Relaxed structures from a DFT study of interstitial H in amorphous In-Ga-Zn oxide (In:Ga:Zn = 4:1:1)

They can include metastable forms and reference structures, such as a clean host or a free molecule. Learned potentials proposed many of the starting structures, and made any amorphous part.

A periodic cell (Ga12HIn48O102Zn12, charge -1), relaxed in HSE06:
175
Lattice="13.1748 0 0 0 13.1748 0 0 0 13.1748" pbc="T T T"
In 1.259 4.015 0.041
In 8.853 4.803 0.204
O 1.908 10.607 0.209
O 10.145 3.053 0.287
Ga 1.357 6.822 0.53
Ga 11.388 10.123 0.499
O 1.999 1.997 0.552
In 4.709 4.726 0.649
O 12.636 8.703 0.6
In 5.614 12.42 0.744
O 9.646 9.855 0.767
O 2.608 5.405 0.923
Zn 9.736 1.162 1.008
O 9.981 6.639 1.05
Zn 0.709 11.967 1.03
Ga 6.685 2.243 1.282
O 3.895 8.437 1.446
In 11.752 2.911 1.597
Ga 3.056 10.092 1.609
O 7.562 8.255 1.688
O 12.311 10.941 1.883
O 7.485 11.939 1.869
O 0.397 3.674 2.043
O 5.512 3.45 2.12
O 4.487 11.138 2.081
O 11.314 0.959 2.215
O 1.298 7.576 2.157
O 5.713 0.808 2.341
O 8.329 1.938 2.258
O 8.159 4.988 2.253
O 4.972 6.129 2.299
Ga 0.227 9.13 2.366
In 8.512 10.259 2.497
In 1.39 1.937 2.636
In 5.689 8.149 2.604
O 0.846 13.102 2.691
In 8.912 6.883 2.83
O 1.674 10.274 2.847
In 3.032 6.82 2.989
In 7.974 0.187 3.324
O 10.897 3.668 3.309
In 11.725 12.421 3.296
Zn 9.02 3.553 3.353
In 6.372 4.884 3.369
O 3.178 2.396 3.511
Ga 4.62 1.259 3.745
O 6.564 9.762 3.656
O 9.676 11.975 3.678
O 9.367 8.754 3.783
O 12.643 8.607 3.952
In 5.302 11.356 4.029
O 6.894 6.879 4.215
In 1.711 11.99 4.261
O 2.149 5.698 4.45
O 4.197 8.017 4.373
O 3.793 12.804 4.357
O 9.908 6.063 4.492
O 0.558 2.581 4.67
In 12.225 4.028 4.768
O 6.719 12.624 4.763
In 3.003 3.868 4.901
O 7.879 4 4.886
O 4.944 4.736 4.999
In 11.186 7.525 4.976
O 12.793 11.566 4.97
In 7.672 8.721 5.126
O 5.368 1.986 5.246
O 8.73 0.996 5.399
O 2.196 10.412 5.596
Zn 9.244 12.164 5.615
In 0.271 9.572 5.653
O 12.44 5.779 5.849
In 5.276 6.643 5.785
O 1.78 0.234 5.902
Zn 6.231 3.627 5.993
Zn 8.612 5.706 5.979
O 8.198 10.519 6.06
Ga 0.558 1.547 6.197
In 3.704 9.146 6.22
O 4.851 10.996 6.201
In 6.746 0.81 6.362
O 11.473 8.931 6.432
In 9.291 2.674 6.522
O 11.384 3.21 6.529
In 1.418 6.123 6.465
O 12.159 0.68 6.615
O 2.006 4.126 6.633
O 8.787 7.69 6.619
O 5.987 8.564 6.607
In 3.568 12.656 6.676
O 0.842 7.994 6.911
O 3.626 7.048 7.026
O 6.711 5.718 7.114
O 10.312 11.672 7.204
In 12.345 11.962 7.293
O 7.201 2.697 7.412
In 9.658 9.582 7.356
O 9.324 4.576 7.484
In 6.549 10.723 7.48
O 5.102 0.498 7.708
In 11.566 4.924 7.811
O 0.28 10.354 7.903
O 7.456 12.648 7.877
O 0.65 2.082 8.062
In 7.255 7.636 8.138
H 2.79 1.299 8.226
O 9.694 1.319 8.227
O 3.279 9.301 8.349
In 12.463 8.334 8.377
O 2.511 12.067 8.361
In 11.755 1.707 8.494
O 0.538 5.533 8.56
O 7.893 9.581 8.649
Zn 9.235 12.449 8.631
In 1.63 3.799 8.693
In 7.538 4.407 8.698
O 11.137 6.695 8.705
Zn 4.204 1.936 8.766
Ga 3.91 7.635 8.819
Ga 1.922 10.417 8.854
O 3.618 3.696 8.984
O 10.822 9.444 9.042
In 1.463 0.381 9.28
Ga 6.148 13.123 9.332
O 11.707 3.565 9.439
O 5.689 11.336 9.389
O 12.57 13.031 9.377
O 8.099 6.336 9.572
O 5.636 7.787 9.576
Ga 9.047 1.704 9.902
O 3.083 6.496 9.911
O 5.988 4.522 10.213
O 5.195 1.305 10.318
O 0.165 8.167 10.263
O 7.684 0.562 10.356
O 8.326 3.278 10.358
In 9.982 6.538 10.36
O 9.641 11.858 10.455
In 1.104 6.392 10.58
O 1.721 10.752 10.641
O 10.65 1.421 10.789
In 3.88 4.696 10.758
In 9.913 9.814 10.78
In 6.205 9.991 10.874
O 1.96 1.316 11.007
In 6.461 6.416 11.012
O 1.746 4.463 11.141
In 6.47 2.662 11.419
O 8.002 9.091 11.371
In 11.438 12.683 11.409
In 11.181 3.328 11.463
O 10.452 5.194 11.83
O 10.462 7.987 11.762
O 4.416 9.582 11.769
In 0.614 9.482 11.869
O 11.787 10.576 11.914
Zn 3.245 11.168 11.874
Zn 3.755 1.339 11.974
In 8.168 12.646 12.108
O 4.395 3.233 12.273
O 4.755 6.179 12.26
O 1.941 7.79 12.28
O 7.844 6.365 12.447
O 6.629 11.41 12.351
Ga 0.856 1.29 12.459
O 12.807 2.726 12.609
Zn 3.896 7.949 12.566
O 3.938 12.764 12.694
O 13.113 12.947 12.68
O 0.019 5.869 12.875
O 6.775 1.022 13.014
O 9.954 12.898 13.001
Zn 11.522 6.816 13.082
In 8.692 8.124 13.105
O 7.08 3.657 13.157

A periodic cell (Ga12HIn48O102Zn12, charge -1), relaxed in r2SCAN:
175
Lattice="13.1748 0 0 0 13.1748 0 0 0 13.1748" pbc="T T T"
In 1.206 4.105 0.105
In 8.94 4.786 0.236
O 1.831 10.63 0.16
O 10.22 3.078 0.424
Ga 11.311 10.071 0.449
Ga 1.368 6.945 0.549
In 4.618 4.743 0.629
O 12.567 8.641 0.602
O 1.954 2.133 0.717
O 9.555 9.867 0.729
In 5.551 12.417 0.746
Zn 9.682 1.174 0.91
O 2.557 5.441 1.009
O 9.949 6.705 1.029
Zn 0.608 11.956 1.037
Ga 6.706 2.249 1.276
O 3.861 8.466 1.338
O 7.454 8.2 1.598
Ga 2.988 10.084 1.574
In 11.598 2.842 1.947
O 12.235 10.887 1.87
O 5.496 3.458 2.017
O 4.361 11.198 2.056
O 11.209 0.844 2.183
O 8.356 1.965 2.249
O 8.177 4.946 2.241
O 1.295 7.605 2.214
O 7.189 11.86 2.161
O 4.869 6.102 2.304
Ga 0.142 9.131 2.371
O 5.772 0.848 2.452
O 0.162 3.753 2.473
In 8.425 10.243 2.459
In 5.568 8.128 2.569
O 0.772 13.115 2.687
In 1.383 1.952 2.755
In 8.827 6.904 2.777
O 1.595 10.3 2.799
In 2.903 6.611 3.098
In 7.936 0.259 3.345
In 6.3 4.854 3.338
In 11.653 12.345 3.315
O 3.229 2.484 3.481
Zn 9.016 3.613 3.457
O 9.319 8.761 3.735
O 6.458 9.688 3.661
O 9.586 11.96 3.652
Ga 4.617 1.319 3.784
In 5.421 11.468 3.911
O 10.835 3.22 3.999
O 12.583 8.596 3.953
O 6.831 6.874 4.145
In 1.692 11.987 4.222
O 3.81 12.838 4.325
O 9.889 6.003 4.358
O 4.079 7.916 4.363
O 1.898 5.491 4.523
In 12.664 4.177 4.682
O 0.805 2.537 4.8
O 7.657 4.033 4.786
O 6.806 12.675 4.916
O 4.808 4.742 4.988
In 11.137 7.471 4.981
O 12.735 11.545 4.985
In 2.931 3.718 5.102
In 7.64 8.677 5.079
O 5.31 2.023 5.33
O 8.793 1.065 5.467
O 2.186 10.419 5.567
Zn 9.099 12.162 5.57
In 0.27 9.537 5.651
Zn 8.632 5.577 5.85
In 5.273 6.617 5.76
O 1.731 0.173 5.885
O 12.423 5.864 5.866
Zn 6.167 3.713 6.036
O 8.145 10.484 6.027
In 3.712 9.147 6.149
O 4.86 10.981 6.095
In 10.143 2.441 6.21
Ga 0.594 1.541 6.354
O 11.478 8.904 6.422
In 6.788 0.949 6.461
O 8.834 7.666 6.538
O 5.976 8.542 6.582
In 3.562 12.624 6.588
O 12.099 0.737 6.654
O 12.048 3.236 6.696
In 1.501 6.106 6.653
O 1.956 4.052 6.854
O 6.803 5.676 7.004
O 3.613 6.988 7.018
O 0.848 7.998 6.952
O 9.5 4.304 7.138
O 10.215 11.745 7.146
In 12.27 11.948 7.238
In 9.688 9.619 7.266
In 6.54 10.72 7.418
O 4.967 0.525 7.703
O 6.65 2.779 7.707
O 0.296 10.391 7.836
In 11.694 4.946 7.856
O 7.377 12.719 7.969
In 7.285 7.648 8.063
O 0.959 1.69 8.242
O 9.859 1.414 8.256
O 3.243 9.272 8.282
In 12.422 8.315 8.398
O 2.575 12.144 8.362
Zn 4.849 2.331 8.564
In 7.771 4.388 8.566
O 0.613 5.616 8.627
Zn 9.223 12.635 8.604
In 11.976 1.625 8.707
O 7.996 9.6 8.651
Ga 1.946 10.444 8.744
O 11.108 6.634 8.826
Ga 3.91 7.628 8.79
In 1.428 3.654 8.966
O 10.865 9.58 8.981
O 3.476 3.444 9.123
O 5.394 11.113 9.159
Ga 5.865 12.951 9.291
O 8.101 6.334 9.418
O 12.466 12.828 9.428
O 12.344 3.534 9.542
O 5.637 7.721 9.464
In 1.371 13.143 9.669
Ga 9.356 2.103 9.911
O 3.133 6.49 9.929
O 9.301 3.914 10.03
O 6.132 4.409 10.184
O 0.279 8.277 10.205
O 5.158 1.267 10.268
O 9.515 11.875 10.396
H 6.891 12.393 10.426
In 9.868 6.324 10.482
In 9.502 9.729 10.467
O 1.645 10.992 10.533
In 1.144 6.455 10.614
O 7.923 1.393 10.663
In 3.922 4.671 10.703
O 10.924 1.525 10.788
In 6.508 6.421 10.921
In 6.065 10.134 10.898
O 1.882 1.349 11.082
O 1.759 4.491 11.192
O 7.692 8.9 11.289
In 11.343 12.629 11.43
In 6.418 2.622 11.452
In 11.416 3.443 11.508
O 10.324 8.076 11.636
O 4.245 9.613 11.651
Zn 3.769 1.336 11.778
In 0.577 9.588 11.813
Zn 3.172 11.212 11.881
In 8.007 12.782 11.89
O 10.734 5.276 12.025
O 11.843 10.611 11.95
O 4.816 6.194 12.235
O 8.092 6.25 12.179
O 4.389 3.235 12.252
O 1.942 7.859 12.264
Zn 3.917 7.961 12.52
O 6.702 11.283 12.549
Ga 0.858 1.332 12.62
O 3.899 12.799 12.622
O 13.1 12.978 12.684
O 12.832 2.766 12.838
O 0.067 5.932 12.916
O 9.793 12.922 12.911
In 8.631 8.125 13.031
O 6.618 0.961 13.076
O 7.229 3.573 13.113
Zn 11.524 6.897 13.082

A periodic cell (Ga12HIn48O102Zn12, charge -1), relaxed in HSE06:
175
Lattice="13.1748 0 0 0 13.1748 0 0 0 13.1748" pbc="T T T"
In 1.23 4.103 0.035
In 8.945 4.801 0.236
O 1.826 10.624 0.153
O 10.249 3.112 0.491
Ga 1.357 6.923 0.546
Ga 11.317 10.063 0.459
In 4.588 4.76 0.625
O 12.564 8.634 0.62
O 1.915 2.156 0.743
O 9.559 9.865 0.716
In 5.541 12.445 0.749
Zn 9.72 1.192 0.914
O 2.544 5.421 0.987
O 9.933 6.718 1.009
Zn 0.598 11.952 1.053
Ga 6.711 2.259 1.269
O 3.882 8.494 1.329
O 7.442 8.215 1.569
Ga 2.996 10.1 1.563
O 12.227 10.88 1.888
In 11.566 2.847 2.029
O 5.522 3.503 1.98
O 4.354 11.226 2.048
O 11.231 0.842 2.212
O 8.18 4.983 2.236
O 1.327 7.615 2.196
O 7.179 11.865 2.164
O 8.349 1.949 2.255
O 4.847 6.119 2.295
O 5.763 0.873 2.449
Ga 0.155 9.123 2.372
In 8.386 10.237 2.412
O 0.117 3.696 2.61
In 5.574 8.13 2.555
O 0.805 13.115 2.71
In 1.38 1.948 2.783
In 8.841 6.938 2.766
O 1.597 10.306 2.777
In 2.913 6.648 3.11
In 7.928 0.252 3.342
In 6.298 4.888 3.317
In 11.64 12.328 3.329
Zn 8.968 3.602 3.434
O 3.222 2.473 3.505
O 9.256 8.804 3.693
O 6.423 9.691 3.651
O 9.581 11.998 3.664
Ga 4.612 1.306 3.798
In 5.422 11.473 3.899
O 12.623 8.569 3.962
O 10.768 3.209 4.051
O 6.825 6.889 4.131
In 1.702 11.956 4.223
O 9.902 6.06 4.347
O 3.826 12.821 4.332
O 4.094 7.928 4.359
O 1.956 5.533 4.537
O 7.644 4.071 4.769
In 12.613 4.059 4.758
O 0.834 2.505 4.882
O 6.797 12.681 4.901
O 4.82 4.753 4.969
In 11.244 7.397 4.995
O 12.735 11.53 4.981
In 2.94 3.751 5.084
In 7.624 8.697 5.061
O 5.316 2.018 5.33
O 8.755 1.081 5.498
O 2.181 10.365 5.537
Zn 9.083 12.165 5.575
In 5.272 6.621 5.748
In 0.261 9.536 5.666
Zn 8.615 5.623 5.828
O 1.781 0.103 5.888
O 12.445 5.785 5.872
Zn 6.171 3.715 6.014
O 8.131 10.484 6.032
In 3.731 9.15 6.14
O 4.866 10.978 6.114
In 10.026 2.499 6.247
Ga 0.658 1.442 6.378
O 11.461 8.869 6.405
In 6.768 0.94 6.457
O 8.788 7.674 6.525
In 1.517 6.113 6.64
O 5.967 8.545 6.576
In 3.591 12.601 6.609
O 12.168 0.688 6.697
O 11.946 3.202 6.745
O 2.024 4.092 6.857
O 0.785 7.967 6.948
O 6.771 5.691 7.008
O 3.613 7.01 6.997
O 9.446 4.345 7.127
O 10.209 11.725 7.146
In 9.678 9.595 7.235
In 12.248 11.918 7.275
In 6.545 10.71 7.432
O 4.972 0.52 7.71
O 6.648 2.789 7.692
O 0.294 10.382 7.835
In 11.713 4.93 7.885
O 7.376 12.714 7.955
In 7.272 7.644 8.054
O 0.986 1.696 8.247
O 9.865 1.412 8.262
O 3.228 9.266 8.271
In 12.403 8.303 8.405
O 2.563 12.146 8.37
Zn 4.871 2.333 8.574
In 7.752 4.404 8.552
O 0.624 5.602 8.616
O 8.003 9.584 8.631
Zn 9.222 12.63 8.606
In 11.98 1.633 8.677
Ga 1.945 10.446 8.744
O 11.116 6.611 8.832
Ga 3.926 7.632 8.768
In 1.454 3.662 8.926
O 10.847 9.56 8.952
O 3.476 3.412 9.158
O 5.421 11.117 9.178
Ga 5.893 12.952 9.291
O 8.092 6.341 9.416
O 12.473 12.85 9.45
O 12.36 3.524 9.534
O 5.642 7.692 9.453
In 1.367 13.146 9.672
Ga 9.363 2.111 9.912
O 3.153 6.479 9.894
O 9.287 3.917 9.982
O 6.129 4.403 10.185
O 0.264 8.266 10.208
O 5.193 1.261 10.27
In 9.488 9.73 10.434
O 9.54 11.868 10.398
H 6.961 12.37 10.396
In 9.854 6.321 10.468
O 1.639 10.978 10.529
In 1.18 6.473 10.567
O 7.933 1.405 10.67
In 3.928 4.67 10.697
O 10.924 1.546 10.791
In 6.5 6.403 10.912
In 6.07 10.177 10.938
O 1.889 1.305 11.11
O 1.769 4.526 11.171
O 7.699 8.958 11.295
In 11.345 12.634 11.44
In 6.432 2.631 11.457
In 11.44 3.45 11.492
O 10.302 8.072 11.602
O 4.259 9.619 11.654
Zn 3.788 1.327 11.76
In 0.578 9.584 11.808
Zn 3.164 11.209 11.881
In 8.009 12.808 11.894
O 10.705 5.256 12
O 11.874 10.621 11.977
O 4.399 3.249 12.249
O 4.812 6.191 12.224
O 8.069 6.262 12.181
O 1.927 7.838 12.257
Zn 3.909 7.969 12.521
Ga 0.851 1.332 12.635
O 6.701 11.332 12.559
O 3.909 12.795 12.614
O 13.078 12.995 12.717
O 12.857 2.789 12.794
O 9.79 12.954 12.895
O 0.046 5.904 12.964
In 8.629 8.132 13.009
O 6.604 0.973 13.076
O 7.296 3.541 13.097
Zn 11.516 6.881 13.079

A periodic cell (Ga12HIn48O102Zn12, charge -1), relaxed in r2SCAN:
175
Lattice="13.1748 0 0 0 13.1748 0 0 0 13.1748" pbc="T T T"
In 1.117 4.118 0.077
O 1.837 10.652 0.154
In 8.827 4.844 0.277
O 10.197 3.116 0.491
O 1.902 2.153 0.636
In 4.543 4.745 0.589
Ga 1.284 6.938 0.568
Ga 11.352 10.05 0.592
O 12.57 8.603 0.724
O 9.57 9.873 0.724
In 5.526 12.448 0.712
Zn 9.641 1.225 0.97
O 2.492 5.433 1.018
O 9.926 6.739 1.075
Zn 0.578 11.948 1.088
Ga 6.697 2.234 1.216
O 3.916 8.506 1.313
Ga 3.006 10.095 1.55
O 7.491 8.311 1.695
O 5.512 3.486 1.943
In 11.562 2.873 2.033
O 12.242 10.909 2.001
O 4.368 11.227 2.043
O 7.224 11.851 2.081
O 11.209 0.886 2.164
O 1.343 7.614 2.231
O 8.32 1.997 2.278
O 0.166 3.841 2.297
O 8.17 4.962 2.29
O 4.847 6.113 2.293
O 5.736 0.849 2.358
Ga 0.165 9.136 2.45
In 8.477 10.257 2.49
In 5.579 8.144 2.592
In 1.398 1.964 2.668
O 0.786 13.138 2.708
In 8.807 6.931 2.823
O 1.649 10.29 2.816
In 2.907 6.586 3.117
In 7.976 0.23 3.297
In 6.27 4.862 3.309
O 3.238 2.493 3.412
Zn 9.017 3.642 3.503
In 11.707 12.543 3.494
Ga 4.61 1.31 3.716
O 6.452 9.702 3.733
O 9.617 11.975 3.656
O 9.368 8.781 3.796
In 5.424 11.467 3.907
O 10.894 3.374 4.011
O 12.674 8.482 4.019
O 6.838 6.894 4.164
In 1.761 11.98 4.202
O 3.836 12.829 4.322
In 12.9 4.458 4.404
O 9.877 6.033 4.391
O 4.097 7.899 4.383
O 1.834 5.438 4.518
O 0.792 2.674 4.656
O 7.611 4.044 4.78
O 6.799 12.698 4.841
O 12.894 11.397 4.933
O 4.782 4.763 4.99
In 11.073 7.542 5.027
In 2.93 3.639 5.105
In 7.67 8.709 5.131
O 5.251 2.013 5.284
O 11.834 0.656 5.411
O 8.771 1.083 5.405
O 2.288 10.435 5.603
Zn 9.137 12.202 5.58
O 1.736 0.335 5.748
In 0.397 9.467 5.672
In 5.331 6.617 5.785
Zn 8.659 5.502 5.853
O 12.418 5.833 5.853
Ga 0.26 1.514 6.028
Zn 6.12 3.681 5.987
In 10.325 2.284 6.057
O 8.214 10.52 6.069
In 3.842 9.182 6.157
O 4.933 11.045 6.181
In 6.813 0.962 6.377
O 11.563 8.958 6.434
O 8.918 7.712 6.555
O 6.045 8.545 6.647
In 3.563 12.71 6.576
O 12.179 2.977 6.847
In 1.579 6.044 6.805
O 2.042 3.995 6.894
In 12.385 12.126 6.878
O 6.894 5.718 7.042
O 3.68 6.995 7.043
O 0.951 7.968 7.039
O 9.559 4.214 7.105
O 10.361 11.769 7.095
In 9.783 9.656 7.291
In 6.624 10.774 7.472
O 6.62 2.786 7.647
O 5.076 0.531 7.674
In 11.636 4.97 7.695
O 0.089 0.635 7.824
O 0.342 10.489 7.817
O 7.557 12.744 7.867
In 7.414 7.605 8.122
O 10.08 1.306 8.227
O 3.409 9.344 8.303
In 12.493 8.431 8.392
O 2.637 12.201 8.367
Zn 4.824 2.327 8.501
O 11.108 6.806 8.535
In 7.753 4.347 8.558
Zn 9.403 12.504 8.635
O 0.531 5.452 8.661
O 8.092 9.564 8.672
Ga 2.032 10.469 8.665
Ga 3.981 7.655 8.806
In 12.041 2.079 8.906
In 1.395 3.467 9.019
O 10.963 9.722 9.042
O 3.436 3.334 9.171
Ga 6.191 13.171 9.263
O 5.814 11.359 9.367
O 8.233 6.24 9.536
O 5.715 7.78 9.518
O 11.246 4.018 9.614
H 12.201 11.393 9.602
In 1.182 13.005 9.599
Ga 9.223 1.745 9.808
O 3.094 6.486 9.826
O 12.312 12.344 9.798
O 6.015 4.518 10.103
O 5.263 1.335 10.242
O 7.759 0.705 10.301
O 8.453 3.308 10.267
In 10.199 6.289 10.281
O 0.18 8.214 10.268
In 9.545 9.653 10.5
O 1.664 10.931 10.48
O 9.484 11.771 10.501
In 1.133 6.423 10.586
In 3.901 4.673 10.676
O 10.805 1.449 10.82
In 6.036 9.959 10.882
O 1.88 1.176 10.989
In 6.524 6.399 10.97
O 1.773 4.513 11.219
In 6.555 2.676 11.313
O 7.734 8.874 11.319
O 10.32 7.965 11.614
O 4.17 9.578 11.577
Zn 3.801 1.348 11.684
In 11.119 3.376 11.663
In 11.29 12.59 11.668
In 0.6 9.573 11.828
Zn 3.174 11.242 11.842
O 10.428 5.262 12.034
In 8.037 12.623 11.989
O 11.871 10.557 12.078
O 4.442 3.216 12.207
O 4.7 6.182 12.189
O 1.897 7.834 12.281
O 6.564 11.311 12.396
Ga 0.848 1.332 12.516
Zn 3.87 7.946 12.531
O 12.823 2.772 12.613
O 7.636 6.33 12.63
O 3.893 12.829 12.59
O 13.075 13.004 12.774
O 13.141 5.94 12.91
O 6.722 0.921 13.017
O 9.752 12.914 13.048
O 7.304 3.473 13.057
Zn 11.455 6.899 13.095
In 8.617 8.112 13.074

A periodic cell (Ga12HIn48O102Zn12, charge -1), relaxed in HSE06:
175
Lattice="13.1748 0 0 0 13.1748 0 0 0 13.1748" pbc="T T T"
In 1.107 4.125 0.079
O 1.84 10.661 0.141
In 8.845 4.858 0.269
O 10.263 3.151 0.516
In 4.502 4.769 0.586
Ga 1.272 6.937 0.586
Ga 11.359 10.036 0.615
O 1.874 2.169 0.652
O 9.575 9.862 0.737
In 5.539 12.467 0.708
O 12.552 8.586 0.78
Zn 9.676 1.256 0.952
O 2.475 5.425 1.034
O 9.893 6.745 1.059
Zn 0.568 11.947 1.103
Ga 6.713 2.237 1.203
O 3.943 8.553 1.296
Ga 3.015 10.124 1.539
O 7.468 8.313 1.679
O 5.548 3.53 1.886
O 12.236 10.909 2.021
O 4.366 11.268 2.026
In 11.537 2.87 2.113
O 7.203 11.843 2.137
O 11.207 0.889 2.193
O 1.383 7.638 2.235
O 8.329 1.983 2.277
O 8.172 4.981 2.275
O 4.816 6.125 2.293
O 5.733 0.873 2.355
O 0.149 3.796 2.353
Ga 0.179 9.136 2.469
In 8.465 10.254 2.476
In 5.563 8.145 2.588
In 1.401 1.954 2.677
O 0.798 13.138 2.736
In 8.797 6.95 2.814
O 1.649 10.316 2.792
In 2.895 6.581 3.145
In 7.995 0.233 3.306
In 6.266 4.888 3.281
O 3.237 2.479 3.422
Zn 8.985 3.635 3.492
In 11.701 12.532 3.501
Ga 4.609 1.294 3.725
O 6.4 9.69 3.742
O 9.615 11.99 3.671
O 9.317 8.8 3.776
In 5.453 11.491 3.865
O 12.698 8.469 4.038
O 10.861 3.381 4.053
O 6.822 6.901 4.145
In 1.76 11.962 4.217
O 3.851 12.811 4.33
O 9.868 6.075 4.378
O 4.084 7.887 4.386
In 12.911 4.411 4.452
O 1.822 5.429 4.524
O 0.811 2.649 4.687
O 7.591 4.074 4.754
O 6.798 12.721 4.835
O 12.89 11.376 4.94
O 4.775 4.77 4.96
In 11.125 7.497 5.032
In 2.935 3.648 5.088
In 7.647 8.714 5.12
O 5.249 2.009 5.284
O 11.833 0.634 5.402
O 8.765 1.099 5.426
O 2.277 10.386 5.579
Zn 9.117 12.201 5.596
In 0.39 9.45 5.701
O 1.754 0.302 5.754
Zn 8.656 5.514 5.84
In 5.319 6.614 5.768
O 12.387 5.787 5.862
Ga 0.262 1.462 6.022
Zn 6.115 3.687 5.954
In 10.325 2.276 6.075
In 3.863 9.194 6.137
O 8.193 10.511 6.071
O 4.935 11.052 6.207
In 6.802 0.971 6.376
O 11.54 8.925 6.432
O 8.876 7.715 6.553
O 6.019 8.532 6.625
In 3.586 12.711 6.579
O 12.175 2.954 6.845
In 1.605 6.038 6.828
O 2.102 4.011 6.891
In 12.359 12.095 6.862
O 6.874 5.72 7.026
O 3.671 6.985 7.027
O 0.896 7.927 7.048
O 9.547 4.215 7.096
O 10.348 11.744 7.106
In 9.759 9.635 7.271
In 6.622 10.785 7.481
O 6.606 2.805 7.623
O 5.076 0.541 7.685
In 11.627 4.933 7.722
O 0.068 0.583 7.801
O 0.321 10.472 7.814
O 7.553 12.746 7.842
In 7.382 7.607 8.102
O 10.099 1.291 8.24
O 3.381 9.328 8.271
O 2.625 12.188 8.343
In 12.463 8.402 8.402
Zn 4.836 2.348 8.511
In 7.745 4.359 8.523
O 11.127 6.75 8.584
Ga 2.017 10.463 8.649
Zn 9.395 12.509 8.65
O 0.554 5.424 8.66
O 8.067 9.56 8.654
Ga 3.986 7.654 8.777
In 12.06 2.042 8.904
In 1.4 3.442 8.971
O 10.911 9.653 9.025
O 3.423 3.314 9.209
Ga 6.223 0.017 9.256
O 5.848 11.382 9.387
O 8.212 6.247 9.51
O 5.709 7.756 9.488
O 11.249 3.929 9.589
H 12.267 11.434 9.625
In 1.208 13.026 9.573
Ga 9.245 1.768 9.81
O 3.108 6.493 9.809
O 12.36 12.371 9.858
O 5.993 4.541 10.1
O 5.325 1.368 10.242
O 8.408 3.303 10.211
O 7.814 0.666 10.266
In 10.139 6.341 10.303
O 0.187 8.208 10.262
In 1.159 6.434 10.549
In 9.496 9.655 10.475
O 1.667 10.922 10.459
O 9.511 11.751 10.518
In 3.887 4.682 10.679
O 10.793 1.454 10.846
In 6.038 10.017 10.924
O 1.916 1.115 11.014
In 6.502 6.411 10.952
In 6.553 2.746 11.304
O 1.79 4.576 11.258
O 7.707 8.892 11.32
O 10.289 7.995 11.617
O 4.183 9.592 11.572
Zn 3.84 1.348 11.667
In 11.148 3.384 11.655
In 11.303 12.585 11.698
In 0.619 9.579 11.811
Zn 3.166 11.255 11.831
O 10.425 5.255 11.997
In 8.055 12.656 11.981
O 11.925 10.565 12.126
O 4.464 3.24 12.208
O 4.698 6.195 12.193
O 1.873 7.83 12.291
O 6.618 11.327 12.431
Ga 0.861 1.334 12.509
O 12.882 2.795 12.504
Zn 3.856 7.965 12.531
O 7.668 6.325 12.566
O 3.943 12.824 12.56
O 13.054 13.042 12.822
O 6.73 0.913 13.027
O 7.406 3.419 13.034
O 13.113 5.922 13.01
O 9.755 12.927 13.048
Zn 11.447 6.903 13.126
In 8.594 8.122 13.067
